Relaxed structures: La5AlSe8

One point defect at a time was put into La5AlSe8: Se vacancy (site 2 of 2); La vacancy (site 1 of 2); La vacancy (site 2 of 2). The perfect cell has 28 atoms. Its lattice was held, and the atoms relaxed.

La5AlSe8 (I-4), relaxed in PBEsol:
{"group": "I-4", "cell": {"a": 8.958, "c": 8.921}, "sites": [["Al", "2c", 0, 0.5, 0.25], ["La", "2a", 0, 0, 0], ["La", "8g", 0.13, 0.7509, 0.6206], ["Se", "8g", 0.0762, 0.8285, 0.2956], ["Se", "8g", 0.0774, 0.6758, 0.9446]]}

A neutral Se vacancy (site 2 of 2) in La5AlSe8 (I-4), 28-atom cell, relaxed in PBEsol:
27
Lattice="0 0 8.9208 -8.958 0 0 0 -8.958 0" pbc="T T T"
Se -8.253 -2.92 0.442
Se -0.702 -6.062 0.505
La -2.247 -3.311 1.045
La -6.725 -5.633 1.08
Se -3.828 -6.043 1.833
Se -5.156 -2.895 1.954
Al -4.545 -8.918 2.291
Se -1.509 -0.68 2.614
Se -7.349 -8.305 2.658
La -7.857 -2.246 3.318
La -1.198 -6.745 3.387
Se -1.614 -3.789 3.947
Se -7.433 -5.149 3.966
La -4.479 -4.582 4.462
Se -3.834 -7.533 4.962
La -6.791 -7.693 5.546
La -2.145 -1.211 5.54
Se -8.091 -1.521 6.212
Se -0.711 -7.44 6.287
Al -8.893 -4.441 6.691
Se -6.059 -5.098 7.088
Se -3.027 -3.772 7.066
La -3.32 -6.716 7.845
La -5.593 -2.216 7.948
Se -6.035 -8.221 8.406
Se -2.873 -0.699 8.403
La -8.933 -8.954 8.899

A neutral La vacancy (site 1 of 2) in La5AlSe8 (I-4), 28-atom cell, relaxed in PBEsol:
27
Lattice="0 0 8.9208 -8.958 0 0 0 -8.958 0" pbc="T T T"
Se -0.772 -5.937 0.401
Se -8.157 -3.079 0.553
La -2.187 -3.195 0.995
La -6.79 -5.933 1.112
Al -4.112 -0.079 1.722
Se -3.919 -6.081 1.803
Se -4.966 -2.551 1.88
Se -7.527 -8.318 2.834
Se -1.798 -0.59 2.781
La -1.173 -6.676 3.298
La -7.842 -2.24 3.34
Se -1.691 -3.787 3.831
Se -7.287 -5.11 3.861
La -4.501 -4.424 4.421
Se -3.782 -7.31 5.019
Se -5.307 -1.553 5.078
La -6.688 -7.683 5.572
La -2.35 -1.286 5.618
Se -0.536 -6.731 6.187
Se -8.569 -2.364 6.277
Se -3.101 -3.82 7.114
Se -6.205 -5.094 7.163
Al -8.68 -4.631 7.343
La -3.273 -6.715 7.85
La -5.747 -2.213 7.91
Se -6.042 -8.308 8.433
Se -2.818 -0.628 8.451

A neutral La vacancy (site 2 of 2) in La5AlSe8 (I-4), 28-atom cell, relaxed in PBEsol:
27
Lattice="0 0 8.9208 -8.958 0 0 0 -8.958 0" pbc="T T T"
Se -8.316 -2.764 0.54
Se -0.811 -6.096 0.606
La -6.826 -5.574 1.011
La -2.26 -3.282 1.098
Se -3.981 -6.09 1.747
Se -5.117 -3.022 1.728
Se -2.032 -0.418 2.479
Se -6.665 -8.523 2.59
Al -4.196 -8.276 2.745
La -7.589 -2.332 3.447
Se -1.444 -3.658 3.844
Se -7.165 -5.143 3.897
La -4.257 -4.552 4.402
Se -3.976 -7.493 5.025
Se -5.04 -1.788 5.004
La -2.163 -1.181 5.377
La -6.975 -7.621 5.465
Se -8.286 -1.438 6.223
Se -0.822 -7.35 6.311
Se -2.599 -4.081 7.049
Se -5.935 -5.002 7.094
Al -0.305 -5.108 7.25
La -3.473 -6.832 7.848
La -5.721 -2.129 7.842
Se -2.968 -0.814 8.214
Se -6.234 -8.163 8.268
La -0.131 -8.917 8.864
